Relaxed crystal structures

Cs2Cd5Te6 (P-4m2), relaxed in r2SCAN+rVV10:
{"group": "P-4m2", "cell": {"a": 7.94, "c": 7.89}, "sites": [["Cs", "2g", 0, 0.5, 0.7656], ["Cd", "1d", 0, 0, 0.5], ["Cd", "4k", 0.2355, 0.5, 0.2567], ["Te", "1b", 0.5, 0.5, 0], ["Te", "1c", 0.5, 0.5, 0.5], ["Te", "4j", 0.2379, 0, 0.7678]]}

Cs2Cd7Te8 (P1), relaxed in r2SCAN+rVV10:
{"group": "P1", "cell": {"a": 8.169, "b": 8.675, "c": 9.288, "alpha": 105.45, "beta": 106.57, "gamma": 82.84}, "sites": [["Cs", "1a", 0, 0, 0], ["Cs", "1a", -0.0017, 0.0003, 0.5104], ["Cd", "1a", 0.8472, 0.5021, 0.5946], ["Cd", "1a", 0.1773, 0.458, 0.9251], ["Cd", "1a", 0.1756, 0.4644, 0.4015], ["Cd", "1a", 0.5573, 0.6644, 0.8271], ["Cd", "1a", 0.5568, 0.6627, 0.2955], ["Cd", "1a", 0.5418, 0.1397, 0.1789], ["Cd", "1a", 0.5336, 0.1532, 0.6733], ["Te", "1a", 0.2019, 0.6608, 0.2168], ["Te", "1a", 0.1951, 0.6435, 0.7152], ["Te", "1a", 0.7906, 0.3772, 0.8216], ["Te", "1a", 0.7918, 0.3788, 0.2782], ["Te", "1a", 0.3385, 0.1578, 0.8797], ["Te", "1a", 0.3318, 0.1612, 0.3773], ["Te", "1a", 0.69, 0.8266, 0.1347], ["Te", "1a", 0.6567, 0.8142, 0.6253]]}

CsAgCd3Te4 (Cm), no spin, relaxed in r2SCAN+rVV10:
{"group": "Cm", "cell": {"a": 16.604, "b": 4.615, "c": 11.687, "beta": 134.66}, "sites": [["Cs", "2a", 0, 0, 0], ["Ag", "2a", 0.1535, 0, 0.5206], ["Cd", "2a", 0.3636, 0, 0.171], ["Cd", "2a", 0.6263, 0, 0.7824], ["Cd", "2a", 0.8122, 0, 0.447], ["Te", "2a", 0.2413, 0, 0.8269], ["Te", "2a", 0.4069, 0, 0.6422], ["Te", "2a", 0.5935, 0, 0.3531], ["Te", "2a", 0.7606, 0, 0.162]]}

CsCd2Te3 (P42/mmc), relaxed in r2SCAN+rVV10:
{"group": "P4_2/mmc", "cell": {"a": 7.5, "c": 8.15}, "sites": [["Cs", "2c", 0, 0.5, 0], ["Cd", "4j", 0.2642, 0, 0], ["Te", "2e", 0, 0, 0.25], ["Te", "4k", 0.2869, 0.5, 0.5]]}

Cs2Cd6Te7 (P-3), relaxed in r2SCAN+rVV10:
{"group": "P-3", "cell": {"a": 11.471, "c": 4.572}, "sites": [["Cs", "2d", "1/3", "2/3", 0.2298], ["Cd", "6g", 0.0473, 0.2739, 0.7714], ["Te", "1a", 0, 0, 0], ["Te", "6g", 0.0639, 0.6724, 0.7269]]}

CdTe (P4/nmm), no spin, relaxed in r2SCAN+rVV10:
{"group": "P4/nmm", "origin": 1, "cell": {"a": 4.698, "c": 5.636}, "sites": [["Cd", "2a", 0, 0, 0], ["Te", "2c", 0, 0.5, 0.3015]]}

Cs2Cd7Te8 (C222), relaxed in r2SCAN+rVV10:
{"group": "C222", "cell": {"a": 27.371, "b": 6.634, "c": 6.631}, "sites": [["Cs", "4k", 0.25, 0.25, 0.2567], ["Cd", "2a", 0, 0, 0], ["Cd", "4e", 0.605, 0, 0], ["Cd", "4f", 0.1054, 0, 0.5], ["Cd", "4f", 0.6192, 0, 0.5], ["Te", "8l", 0.0468, 0.2694, 0.27], ["Te", "8l", 0.1692, 0.2421, 0.7591]]}

Cs2Cd3Te4 (P42/nnm), relaxed in r2SCAN+rVV10:
{"group": "P4_2/nnm", "origin": 1, "cell": {"a": 6.595, "c": 15.478}, "sites": [["Cs", "4f", 0.75, 0.75, 0.75], ["Cd", "2b", 0, 0, 0.5], ["Cd", "4c", 0, 0.5, 0], ["Te", "8m", 0.2508, 0.2508, 0.1087]]}
